Relaxed structures from a DFT study of these cases:
- bis(ethylcyclopentadienyl)ruthenium adsorbed on a full inhibitor layer of ethanethiol (bound by EtSH → C2H5S* + ½ H2; 6.1 per nm²) on bare Cu(111)
- the reaction [C2H5S]* + Ru(EtCp)2 → EtCp* + [C2H5S]Ru(EtCp) (Ru(EtCp)2 = bis(ethylcyclopentadienyl)ruthenium) at a full inhibitor layer of ethanethiol (bound by EtSH → C2H5S* + ½ H2; 6.1 per nm²) on bare Cu(111)
- bis(ethylcyclopentadienyl)ruthenium adsorbed on a full inhibitor layer of ethanethiol (bound by EtSH → C2H5S* + ½ H2; 6.1 per nm²), less one molecule per cell, on bare Cu(111)
- the reaction Ru(EtCp)2 → C14H17Ru* + H* (by C-H scission; Ru(EtCp)2 = bis(ethylcyclopentadienyl)ruthenium) at a full inhibitor layer of ethanethiol (bound by EtSH → C2H5S* + ½ H2; 6.1 per nm²), less one molecule per cell, on bare Cu(111)
- the reaction [C2H5S]* + Ru(EtCp)2 → EtCp* + [C2H5S]Ru(EtCp) (Ru(EtCp)2 = bis(ethylcyclopentadienyl)ruthenium) at a full inhibitor layer of ethanethiol (bound by EtSH → C2H5S* + ½ H2; 6.1 per nm²), less one molecule per cell, on bare Cu(111)

They can include metastable forms and reference structures, such as a clean host or a free molecule. Learned potentials proposed many of the starting structures, and made any amorphous part.

A slab (C23Cu108H49S8), relaxed in r2SCAN+rVV10 with the first 54 atoms held:
188
Lattice="13.0813 0 0 -6.5407 11.3288 0 0 0 30" pbc="T T F"
Cu 2.907 0 6
Cu 7.267 0 6
Cu 11.628 0 6
Cu 0.727 1.259 6
Cu 5.087 1.259 6
Cu 9.448 1.259 6
Cu -1.454 2.518 6
Cu 2.907 2.518 6
Cu 7.267 2.518 6
Cu 0.727 3.776 6
Cu 5.087 3.776 6
Cu 9.448 3.776 6
Cu -1.454 5.035 6
Cu 2.907 5.035 6
Cu 7.267 5.035 6
Cu -3.634 6.294 6
Cu 0.727 6.294 6
Cu 5.087 6.294 6
Cu -1.454 7.553 6
Cu 2.907 7.553 6
Cu 7.267 7.553 6
Cu -3.634 8.811 6
Cu 0.727 8.811 6
Cu 5.087 8.811 6
Cu -5.814 10.07 6
Cu -1.453 10.07 6
Cu 2.907 10.07 6
Cu 1.454 0 8.056
Cu 5.814 0 8.056
Cu 10.174 0 8.056
Cu -0.727 1.259 8.056
Cu 3.634 1.259 8.056
Cu 7.994 1.259 8.056
Cu 1.454 2.518 8.056
Cu 5.814 2.518 8.056
Cu 10.174 2.518 8.056
Cu -0.727 3.776 8.056
Cu 3.634 3.776 8.056
Cu 7.994 3.776 8.056
Cu -2.907 5.035 8.056
Cu 1.454 5.035 8.056
Cu 5.814 5.035 8.056
Cu -0.727 6.294 8.056
Cu 3.634 6.294 8.056
Cu 7.994 6.294 8.056
Cu -2.907 7.553 8.056
Cu 1.454 7.553 8.056
Cu 5.814 7.553 8.056
Cu -5.087 8.811 8.056
Cu -0.727 8.811 8.056
Cu 3.634 8.811 8.056
Cu -2.907 10.07 8.056
Cu 1.454 10.07 8.056
Cu 5.814 10.07 8.056
Cu 2.178 1.239 10.125
Cu 6.525 1.249 10.146
Cu 10.915 1.272 10.108
Cu 0.01 2.529 10.12
Cu 4.356 2.502 10.091
Cu 8.714 2.528 10.077
Cu 2.171 3.754 10.111
Cu 6.544 3.76 10.126
Cu -0.012 5.035 10.092
Cu 4.365 5.021 10.1
Cu 8.7 5.021 10.146
Cu -2.169 6.298 10.111
Cu 2.163 6.317 10.114
Cu 6.541 6.286 10.12
Cu -0.022 7.541 10.134
Cu 4.345 7.532 10.088
Cu 8.708 7.514 10.069
Cu -2.196 8.769 10.108
Cu 2.163 8.813 10.116
Cu 6.512 8.789 10.108
Cu -4.357 10.05 10.101
Cu -0.026 10.056 10.076
Cu 4.352 10.076 10.079
Cu -2.182 11.292 10.096
Cu 2.174 11.311 10.106
Cu 6.54 11.327 10.068
Cu 10.9 3.77 10.151
Cu 0.761 1.248 12.139
Cu 5.077 1.197 12.144
Cu 9.463 1.27 12.066
Cu 5.084 3.68 12.129
Cu -1.467 5.062 12.139
Cu 2.931 5.051 12.077
Cu -3.581 6.268 12.106
Cu 0.723 6.332 12.15
Cu 5.064 6.38 12.134
Cu -3.681 8.749 12.09
Cu 0.733 8.812 12.116
Cu 5.062 8.837 12.122
Cu -1.518 9.953 12.12
Cu 7.247 10.073 12.086
Cu 0.744 11.308 12.137
Cu 5.105 11.3 12.113
Cu 7.273 2.446 12.189
Cu -1.438 2.565 12.205
Cu 2.89 2.576 12.153
Cu 0.747 3.802 12.19
Cu 9.475 3.77 12.196
Cu 7.238 5.044 12.216
Cu 2.9 7.54 12.172
Cu 7.228 7.613 12.172
Cu 2.941 10.148 12.169
Cu -3.649 11.205 12.157
S -0.657 1.244 13.913
S 3.549 1.29 13.877
S 5.546 5.07 13.873
S -0.175 9.869 13.905
S 0.361 5.125 14
S 8.681 7.271 13.955
S 3.321 8.848 13.997
S 8.431 3.022 14.091
H 9.487 0.846 14.341
Cu 9.387 5.094 14.407
H -2.912 9.116 14.519
H 5.463 9.661 14.761
H 2.368 6.176 14.854
H -0.821 7.778 14.896
H 5.333 7.904 14.94
H -5.233 9.982 14.874
C 9.231 1.653 15.038
H 2.454 4.411 14.969
H 5.283 2.452 15.065
C -3.645 8.537 15.087
C 4.812 8.85 15.093
H 1.365 1.149 15.205
C 1.818 5.28 15.152
H 0.875 8.166 15.218
C -0.141 8.566 15.221
H 5.371 0.694 15.291
C 4.703 1.557 15.3
C 0.387 1.585 15.406
H 10.148 2.082 15.434
H 0.495 2.672 15.428
C 6.178 5.303 15.596
H 6.786 6.208 15.569
H 7.433 0.665 15.693
H -1.992 6.145 15.721
C -4.725 9.422 15.665
H 6.846 4.463 15.796
H -3.127 7.964 15.855
C 8.305 1.158 16.123
H -1.332 3.627 16.148
C -2.664 5.413 16.164
H 7.612 8.837 16.211
H 4.353 6.199 16.328
H -4.281 10.144 16.357
C 4.37 9.048 16.531
H -1.481 9.656 16.532
C 3.944 1.678 16.605
H 3.227 2.501 16.578
C -2.172 4.134 16.6
H 4.474 4.464 16.63
C 1.344 5.356 16.589
C 5.041 5.394 16.589
C -0.513 9.152 16.568
H 6.222 11.268 16.612
H 8.832 0.428 16.746
C -0.238 1.026 16.665
H 0.674 6.204 16.741
H 3.925 10.036 16.665
H 3.394 0.762 16.83
H 11.848 1.436 16.843
H 7.984 1.979 16.764
H 3.629 8.302 16.827
H 0.798 4.459 16.886
H 0.233 9.877 16.898
C 9.338 5.745 17.069
H 8.773 6.669 17.083
H 5.226 8.964 17.208
H 2.201 5.472 17.259
H -0.576 8.357 17.317
H 4.646 1.861 17.424
H 0.387 1.279 17.526
H 5.442 5.593 17.587
C 10.135 3.7 17.662
H 6.643 3.438 18.039
C 9.154 4.698 17.957
H 10.236 2.755 18.182
C 7.189 3.448 18.986
H 7.559 5.573 19.045
H 7.739 2.507 19.06
C 8.139 4.644 19.056
H 6.458 3.472 19.798
H 8.649 4.621 20.027

A molecule (C9H14RuS), relaxed in r2SCAN+rVV10:
25
C9H14RuS
C 0.33 -2.438 -1.89
C 1.14 -1.191 -2.192
S 2.2 -0.703 -0.784
H 0.982 -3.283 -1.67
H -0.308 -2.276 -1.02
H -0.301 -2.701 -2.743
H 1.8 -1.347 -3.047
H 0.493 -0.341 -2.416
Ru 1.33 -0.006 1.097
C 0.108 1.581 1.802
C -0.643 0.631 1.009
C -1.428 0.907 -0.23
C -0.86 2.036 -1.082
C -0.556 -0.638 1.7
C 0.223 -0.451 2.893
C 0.608 0.916 2.961
H 0.263 2.621 1.559
H -1.482 -0.016 -0.816
H -2.46 1.145 0.057
H 0.184 1.838 -1.329
H -0.905 2.991 -0.555
H -1.426 2.145 -2.007
H -1.022 -1.56 1.385
H 0.486 -1.219 3.604
H 1.242 1.357 3.714

A slab (C30Cu108H58RuS8), relaxed in r2SCAN+rVV10 with the first 54 atoms held:
205
Lattice="13.0813 0 0 -6.5407 11.3288 0 0 0 30" pbc="T T F"
Cu 2.907 0 6
Cu 7.267 0 6
Cu 11.628 0 6
Cu 0.727 1.259 6
Cu 5.087 1.259 6
Cu 9.448 1.259 6
Cu -1.454 2.518 6
Cu 2.907 2.518 6
Cu 7.267 2.518 6
Cu 0.727 3.776 6
Cu 5.087 3.776 6
Cu 9.448 3.776 6
Cu -1.454 5.035 6
Cu 2.907 5.035 6
Cu 7.267 5.035 6
Cu -3.634 6.294 6
Cu 0.727 6.294 6
Cu 5.087 6.294 6
Cu -1.454 7.553 6
Cu 2.907 7.553 6
Cu 7.267 7.553 6
Cu -3.634 8.811 6
Cu 0.727 8.811 6
Cu 5.087 8.811 6
Cu -5.814 10.07 6
Cu -1.453 10.07 6
Cu 2.907 10.07 6
Cu 1.454 0 8.056
Cu 5.814 0 8.056
Cu 10.174 0 8.056
Cu -0.727 1.259 8.056
Cu 3.634 1.259 8.056
Cu 7.994 1.259 8.056
Cu 1.454 2.518 8.056
Cu 5.814 2.518 8.056
Cu 10.174 2.518 8.056
Cu -0.727 3.776 8.056
Cu 3.634 3.776 8.056
Cu 7.994 3.776 8.056
Cu -2.907 5.035 8.056
Cu 1.454 5.035 8.056
Cu 5.814 5.035 8.056
Cu -0.727 6.294 8.056
Cu 3.634 6.294 8.056
Cu 7.994 6.294 8.056
Cu -2.907 7.553 8.056
Cu 1.454 7.553 8.056
Cu 5.814 7.553 8.056
Cu -5.087 8.811 8.056
Cu -0.727 8.811 8.056
Cu 3.634 8.811 8.056
Cu -2.907 10.07 8.056
Cu 1.454 10.07 8.056
Cu 5.814 10.07 8.056
Cu 2.171 1.246 10.13
Cu 6.517 1.245 10.129
Cu 10.905 1.261 10.122
Cu 0 2.531 10.12
Cu 4.355 2.513 10.092
Cu 8.711 2.523 10.085
Cu 6.541 3.746 10.106
Cu 2.167 3.75 10.106
Cu 10.901 3.756 10.12
Cu 0.002 5.029 10.1
Cu 4.365 5.027 10.103
Cu 8.696 5.012 10.131
Cu -2.18 6.293 10.07
Cu 2.169 6.309 10.1
Cu 6.539 6.29 10.098
Cu 0.014 7.537 10.119
Cu 4.362 7.534 10.094
Cu 8.706 7.536 10.073
Cu -2.212 8.805 10.107
Cu 2.175 8.817 10.118
Cu 6.528 8.804 10.145
Cu -4.368 10.066 10.107
Cu -0.013 10.066 10.077
Cu 4.362 10.074 10.088
Cu -6.533 11.315 10.104
Cu -2.184 11.299 10.098
Cu 2.188 11.326 10.114
Cu 5.061 1.22 12.144
Cu 0.751 1.287 12.149
Cu 9.461 1.301 12.131
Cu 5.101 3.731 12.136
Cu 2.922 5.048 12.061
Cu -1.478 5.079 12.103
Cu 9.46 6.268 12.106
Cu -1.482 7.521 12.098
Cu 2.909 7.511 12.142
Cu 7.283 7.498 12.145
Cu 0.728 8.812 12.137
Cu 5.071 8.814 12.142
Cu -3.63 11.273 12.142
Cu 0.73 11.307 12.124
Cu 5.098 11.3 12.126
Cu 7.227 2.451 12.171
Cu -1.442 2.621 12.194
Cu 2.913 2.587 12.157
Cu 0.747 3.81 12.205
Cu 9.476 3.81 12.19
Cu 7.275 5.009 12.161
Cu 0.716 6.332 12.212
Cu 5.095 6.338 12.158
Cu -3.649 8.752 12.153
Cu -1.509 9.995 12.152
Cu -5.813 10.11 12.183
Cu 2.929 10.156 12.156
S -0.727 1.283 13.894
S 3.536 1.341 13.933
S 5.748 5.107 13.945
S 3.463 8.83 13.928
S -0.149 9.938 13.943
S 8.615 2.445 13.963
S -5.088 8.88 13.964
S 0.758 5.07 14.098
H 3.016 5.859 14.497
H 8.385 0.211 14.845
H 2.868 4.121 14.797
H 5.32 2.556 15
C 2.394 5.092 14.963
H 7.47 6.391 15.005
H 5.393 9.751 15.026
H -3.299 10.154 14.958
H 10.004 0.878 15.137
H -0.754 7.901 15.102
H 5.366 7.987 15.133
H 0.996 8.171 15.102
H 5.508 0.798 15.19
C 8.933 1.089 15.19
H 7.751 4.643 15.2
H -3.092 8.416 15.24
C 4.761 8.888 15.245
H 1.151 0.912 15.344
C 4.802 1.63 15.259
C 7.004 5.438 15.267
C 0.027 8.647 15.265
C -3.809 9.238 15.264
C 0.269 1.548 15.43
H 0.588 2.594 15.384
H 10.476 4.114 15.795
H 9.277 6.466 16.287
C 2.216 5.385 16.437
C -2.296 4.84 16.535
C 8.501 1.534 16.569
C 4.131 1.703 16.615
H 7.428 1.743 16.592
C 6.342 5.48 16.628
H 1.695 6.334 16.581
C 4.111 8.983 16.61
C -0.06 9.302 16.627
C -4.48 9.381 16.615
H -5.218 10.186 16.602
H 12.187 0.205 16.668
C -0.549 1.241 16.668
H 11.657 1.891 16.747
H 3.426 2.536 16.665
H 5.59 6.271 16.682
H 3.507 9.89 16.693
H 0.718 10.059 16.746
H 3.585 0.783 16.838
C -2.924 6.095 16.786
H 3.462 8.126 16.802
H -1.03 9.785 16.775
H 9.033 2.433 16.885
H 5.849 4.531 16.856
H 1.633 4.608 16.936
H 3.193 5.446 16.925
H 8.092 8.461 16.912
H 8.706 0.742 17.299
H 4.883 1.847 17.398
H -0.476 3.917 17.443
C -1.165 4.747 17.398
H 7.102 5.664 17.392
H 0.068 8.549 17.409
H 4.88 9.011 17.388
H -3.735 9.618 17.382
H 0.063 1.391 17.564
C -2.178 6.773 17.798
C -1.076 5.94 18.184
H -2.406 7.747 18.204
H 7.605 3.433 18.476
Ru 10.132 4.92 18.639
H 0.876 6.651 18.629
C 8.338 3.785 19.184
C 0.003 6.264 19.17
H 9.79 2.087 19.288
H -0.425 2.951 19.644
C 9.498 3.072 19.618
H 0.339 5.335 19.642
H 7.564 5.808 19.755
H -0.663 8.236 19.792
C 8.317 5.042 19.858
C -0.404 7.273 20.236
H 11.855 1.588 20.421
C -0.729 2.541 20.609
C 10.203 3.883 20.565
C 9.464 5.101 20.705
H -1.275 6.919 20.79
H 0.411 7.444 20.941
H 0.167 2.335 21.197
C -1.649 3.514 21.334
H -3.355 5.921 21.358
H -1.103 4.43 21.58
H 11.129 3.078 22.294

A slab (C30Cu108H58RuS8), relaxed in r2SCAN+rVV10 with the first 54 atoms held:
205
Lattice="13.0813 0 0 -6.5407 11.3288 0 0 0 30" pbc="T T F"
Cu 2.907 0 6
Cu 7.267 0 6
Cu 11.628 0 6
Cu 0.727 1.259 6
Cu 5.087 1.259 6
Cu 9.448 1.259 6
Cu -1.454 2.518 6
Cu 2.907 2.518 6
Cu 7.267 2.518 6
Cu 0.727 3.776 6
Cu 5.087 3.776 6
Cu 9.448 3.776 6
Cu -1.454 5.035 6
Cu 2.907 5.035 6
Cu 7.267 5.035 6
Cu -3.634 6.294 6
Cu 0.727 6.294 6
Cu 5.087 6.294 6
Cu -1.454 7.553 6
Cu 2.907 7.553 6
Cu 7.267 7.553 6
Cu -3.634 8.811 6
Cu 0.727 8.811 6
Cu 5.087 8.811 6
Cu -5.814 10.07 6
Cu -1.453 10.07 6
Cu 2.907 10.07 6
Cu 1.454 0 8.056
Cu 5.814 0 8.056
Cu 10.174 0 8.056
Cu -0.727 1.259 8.056
Cu 3.634 1.259 8.056
Cu 7.994 1.259 8.056
Cu 1.454 2.518 8.056
Cu 5.814 2.518 8.056
Cu 10.174 2.518 8.056
Cu -0.727 3.776 8.056
Cu 3.634 3.776 8.056
Cu 7.994 3.776 8.056
Cu -2.907 5.035 8.056
Cu 1.454 5.035 8.056
Cu 5.814 5.035 8.056
Cu -0.727 6.294 8.056
Cu 3.634 6.294 8.056
Cu 7.994 6.294 8.056
Cu -2.907 7.553 8.056
Cu 1.454 7.553 8.056
Cu 5.814 7.553 8.056
Cu -5.087 8.811 8.056
Cu -0.727 8.811 8.056
Cu 3.634 8.811 8.056
Cu -2.907 10.07 8.056
Cu 1.454 10.07 8.056
Cu 5.814 10.07 8.056
Cu 2.186 1.247 10.121
Cu 10.927 1.252 10.097
Cu 0.011 2.523 10.118
Cu 4.359 2.509 10.082
Cu 8.715 2.502 10.07
Cu 2.162 3.748 10.12
Cu 6.561 3.765 10.126
Cu 10.884 3.756 10.119
Cu -0.027 5.02 10.114
Cu 4.351 5.024 10.082
Cu -2.208 6.292 10.103
Cu 2.146 6.301 10.098
Cu 6.537 6.277 10.088
Cu 4.334 7.542 10.115
Cu 8.719 7.514 10.077
Cu -2.19 8.796 10.1
Cu 2.146 8.805 10.092
Cu 6.523 8.79 10.109
Cu -4.346 10.055 10.104
Cu -0.02 10.07 10.082
Cu 4.362 10.057 10.096
Cu -2.171 11.308 10.101
Cu 2.177 11.285 10.106
Cu 6.542 11.323 10.072
Cu 6.543 1.253 10.17
Cu 8.715 5.045 10.165
Cu -0.033 7.533 10.156
Cu 9.482 1.19 12.046
Cu 0.785 1.248 12.123
Cu 5.103 1.249 12.147
Cu 9.44 3.686 12.117
Cu 5.078 3.75 12.091
Cu -1.568 5.044 12.111
Cu 2.897 5.061 12.068
Cu 5.034 6.341 12.122
Cu 2.812 7.547 12.137
Cu 7.286 7.546 12.086
Cu -3.689 8.788 12.105
Cu 0.681 8.83 12.142
Cu -5.784 10.06 12.09
Cu 5.111 11.27 12.123
Cu 7.294 2.483 12.218
Cu -1.454 2.572 12.172
Cu 2.924 2.583 12.179
Cu 0.744 3.786 12.217
Cu 7.273 5.085 12.169
Cu 0.663 6.321 12.196
Cu -1.521 7.516 12.181
Cu 5.17 8.827 12.177
Cu -1.473 10.03 12.151
Cu 2.94 10.028 12.16
Cu -3.619 11.259 12.151
Cu 0.795 11.316 12.185
S -3.18 7.406 13.809
S -0.654 1.235 13.857
S 3.606 1.333 13.934
S 5.802 5.303 13.93
Cu 9.288 5.34 13.865
S 3.799 8.635 13.958
S -0.1 10.114 14.008
S 0.543 5.089 14.067
S 8.389 3.343 14.203
H 9.323 1.175 14.517
H 2.9 5.528 14.522
H -4.58 9.869 14.793
H 5.818 1.388 14.908
H -0.316 7.902 14.94
H 1.362 8.413 14.924
H 6.266 7.408 14.981
H 4.19 10.749 15.016
C 9.366 2.084 15.123
H 2.48 10.307 15.106
H 1.323 1.25 15.222
C 4.855 1.78 15.239
H 10.407 2.399 15.164
H 4.906 2.87 15.245
C 2.018 5.375 15.15
C 0.349 8.736 15.171
H -2.255 9.091 15.184
C 3.499 9.936 15.241
C 6.333 6.378 15.337
C -3.09 8.411 15.355
C 0.268 1.395 15.455
H 7.381 6.128 15.54
H 2.42 3.309 15.578
C -4.354 9.199 15.628
H 1.817 6.316 15.67
H 0.112 2.428 15.767
H -2.123 4.407 15.793
H 7.866 8.549 15.787
C 2.219 4.233 16.122
H 6.415 10.707 16.117
H -2.847 7.722 16.167
H 4.418 6.421 16.316
H 7.717 1.57 16.428
H 4.395 0.109 16.52
C -0.229 0.401 16.481
C 8.767 1.867 16.497
C 5.447 6.138 16.539
H -0.966 6.694 16.544
H -4.214 9.814 16.523
C 4.444 1.198 16.575
C 0.234 9.199 16.612
C 3.723 9.359 16.624
H 11.802 0.568 16.727
H 1.338 4.09 16.75
C -1.628 4.574 16.739
H 4.753 9.02 16.744
H 3.072 4.44 16.775
H 5.46 5.084 16.828
H 3.066 8.507 16.81
H 0.847 10.084 16.792
H 3.466 1.571 16.89
H -0.796 9.446 16.874
H 9.308 1.072 17.021
H 8.839 2.777 17.095
C -1.013 5.797 17.138
H 5.175 1.468 17.343
H 0.573 8.408 17.288
H 0.355 0.495 17.402
H 5.793 6.727 17.394
H 3.522 10.114 17.391
H 7.744 4.729 17.69
H 8.524 7.306 17.675
H 11.301 2.603 17.801
C -1.436 3.627 17.792
C -0.444 5.607 18.432
C 8.303 5.225 18.47
C 8.72 6.59 18.458
Ru -2.601 5.296 18.555
C -0.703 4.26 18.848
H 1.198 2.286 19.023
H 0.097 6.345 19.008
H 8.459 2.548 19.323
H 1.925 3.794 19.569
C 8.747 4.623 19.694
C -3.654 6.845 19.673
C 1.217 3.009 19.842
H -3.211 7.785 19.965
C -0.178 3.595 20.078
C 8.441 3.24 20.169
H 6.279 3.452 20.177
H -0.868 2.803 20.383
C 9.437 5.636 20.434
H 1.593 2.506 20.735
H 9.227 2.915 20.858
C 7.078 3.163 20.863
H -0.143 4.317 20.898
H 6.873 2.151 21.216
H 9.89 5.499 21.405
H 7.04 3.838 21.72

A slab (C30Cu108H58RuS8), relaxed in r2SCAN+rVV10 with the first 54 atoms held:
205
Lattice="13.0813 0 0 -6.5407 11.3288 0 0 0 30" pbc="T T F"
Cu 2.907 0 6
Cu 7.267 0 6
Cu 11.628 0 6
Cu 0.727 1.259 6
Cu 5.087 1.259 6
Cu 9.448 1.259 6
Cu -1.454 2.518 6
Cu 2.907 2.518 6
Cu 7.267 2.518 6
Cu 0.727 3.776 6
Cu 5.087 3.776 6
Cu 9.448 3.776 6
Cu -1.454 5.035 6
Cu 2.907 5.035 6
Cu 7.267 5.035 6
Cu -3.634 6.294 6
Cu 0.727 6.294 6
Cu 5.087 6.294 6
Cu -1.454 7.553 6
Cu 2.907 7.553 6
Cu 7.267 7.553 6
Cu -3.634 8.811 6
Cu 0.727 8.811 6
Cu 5.087 8.811 6
Cu -5.814 10.07 6
Cu -1.453 10.07 6
Cu 2.907 10.07 6
Cu 1.454 0 8.056
Cu 5.814 0 8.056
Cu 10.174 0 8.056
Cu -0.727 1.259 8.056
Cu 3.634 1.259 8.056
Cu 7.994 1.259 8.056
Cu 1.454 2.518 8.056
Cu 5.814 2.518 8.056
Cu 10.174 2.518 8.056
Cu -0.727 3.776 8.056
Cu 3.634 3.776 8.056
Cu 7.994 3.776 8.056
Cu -2.907 5.035 8.056
Cu 1.454 5.035 8.056
Cu 5.814 5.035 8.056
Cu -0.727 6.294 8.056
Cu 3.634 6.294 8.056
Cu 7.994 6.294 8.056
Cu -2.907 7.553 8.056
Cu 1.454 7.553 8.056
Cu 5.814 7.553 8.056
Cu -5.087 8.811 8.056
Cu -0.727 8.811 8.056
Cu 3.634 8.811 8.056
Cu -2.907 10.07 8.056
Cu 1.454 10.07 8.056
Cu 5.814 10.07 8.056
Cu 6.521 1.23 10.121
Cu 2.174 1.253 10.129
Cu 10.901 1.267 10.124
Cu -0.002 2.524 10.104
Cu 4.351 2.508 10.089
Cu 8.717 2.517 10.086
Cu 6.55 3.739 10.092
Cu -2.164 3.779 10.149
Cu 2.171 3.762 10.104
Cu 4.373 5.025 10.095
Cu 8.701 5.009 10.088
Cu -2.172 6.274 10.08
Cu 2.164 6.282 10.084
Cu 6.547 6.296 10.1
Cu 0.016 7.543 10.118
Cu 4.355 7.536 10.108
Cu 8.707 7.536 10.065
Cu -2.21 8.796 10.108
Cu 2.175 8.813 10.124
Cu 6.525 8.806 10.14
Cu -4.374 10.075 10.095
Cu -0.011 10.065 10.085
Cu 4.354 10.07 10.101
Cu -2.183 11.291 10.095
Cu 2.192 11.316 10.127
Cu 6.542 11.313 10.107
Cu -0.031 5.034 10.174
Cu 5.065 1.206 12.136
Cu 0.756 1.271 12.141
Cu 9.471 1.29 12.149
Cu 7.223 2.434 12.146
Cu 5.114 3.699 12.102
Cu 9.436 3.768 12.145
Cu 3.001 5.046 12.072
Cu 7.278 5 12.124
Cu 9.42 6.299 12.063
Cu -1.472 7.542 12.093
Cu 2.878 7.522 12.113
Cu -3.657 8.767 12.129
Cu -3.63 11.272 12.137
Cu 0.753 11.312 12.147
Cu 5.097 11.318 12.126
Cu -1.429 2.596 12.189
Cu 2.911 2.572 12.165
Cu 0.721 3.788 12.163
Cu 0.692 6.357 12.21
Cu 5.111 6.364 12.151
Cu 7.29 7.518 12.153
Cu 0.716 8.827 12.158
Cu 5.103 8.825 12.161
Cu -1.51 9.995 12.159
Cu -5.8 10.112 12.187
Cu 2.925 10.126 12.204
Cu -1.516 5.117 12.469
H 9.876 5.076 13.029
S 3.598 1.329 13.936
S -0.618 1.41 13.945
S 1.749 5.138 13.866
S 5.809 5.085 13.863
S -0.113 10.084 13.945
S 8.569 2.399 13.967
S 7.902 8.83 13.985
S 3.716 8.899 13.957
C -1.303 5.263 14.491
H -0.693 4.372 14.639
H -0.664 6.121 14.697
H -2.919 8.448 14.81
H 7.616 6.239 14.938
H 8.502 0.231 15.017
H 1.409 2.206 14.986
H 5.277 2.662 15.029
H -0.362 8.013 15.142
H -3.462 10.109 15.073
H 5.606 0.924 15.181
H 9.926 4.393 15.216
H 3.36 6.307 15.179
H 1.307 8.605 15.206
C -3.753 9.06 15.163
H 4.845 10.626 15.179
H 10.049 1.067 15.284
C 8.962 1.18 15.301
C 4.835 1.693 15.27
C 6.876 5.528 15.307
H -3.107 6.148 15.319
C 0.259 8.893 15.313
C 0.427 1.953 15.382
H 3.438 4.56 15.442
C -2.502 5.243 15.434
C 2.764 5.416 15.381
H 5.592 9.056 15.445
C 4.637 9.582 15.411
H 7.386 4.607 15.601
H -0.041 2.855 15.774
H 5.46 6.977 16.026
H -5.601 11.28 15.986
C 0.505 0.855 16.419
C 6.028 6.129 16.408
H 1.222 6.421 16.52
C 4.169 1.677 16.63
C 8.465 1.693 16.638
H 7.379 1.808 16.635
C 1.892 5.564 16.608
C -4.174 8.689 16.572
H 2.899 9.968 16.64
H 3.39 2.439 16.703
H -4.337 7.614 16.67
C 3.838 9.414 16.686
C -0.03 9.538 16.654
H -1.088 9.795 16.747
H 12.598 0.602 16.813
H 3.711 0.707 16.835
H 1.271 4.682 16.775
C -1.967 5.145 16.83
H 5.322 5.403 16.818
H 0.546 10.456 16.785
H 8.91 2.659 16.889
H 3.6 8.365 16.877
H -5.093 9.205 16.86
H 11.311 2.94 17.155
H 6.663 6.484 17.221
H 1.132 1.177 17.255
H -3.393 8.969 17.287
H 8.732 0.988 17.433
H 4.909 1.873 17.412
H -1.666 7.281 17.4
C -1.573 3.943 17.504
H 2.52 5.712 17.493
H 0.233 8.853 17.467
H 4.413 9.791 17.538
C -1.523 6.237 17.64
H 7.432 4.422 18.021
C -0.871 4.293 18.701
Ru -2.898 5.035 18.842
C -0.841 5.721 18.784
C 8.025 4.688 18.882
H 7.946 6.929 18.9
C 8.295 6.012 19.349
H -0.442 3.605 19.414
H -0.382 6.3 19.572
H 8.657 2.696 19.686
C 8.671 3.772 19.766
H -2.443 8.148 19.834
H -4.093 8.714 20.085
C 9.108 5.926 20.524
C -3.203 8.338 20.594
C 9.334 4.535 20.776
H -2.846 9.127 21.257
C -3.505 7.064 21.375
H 9.916 4.136 21.594
H -2.614 6.745 21.923
H 8.811 7.276 22.132
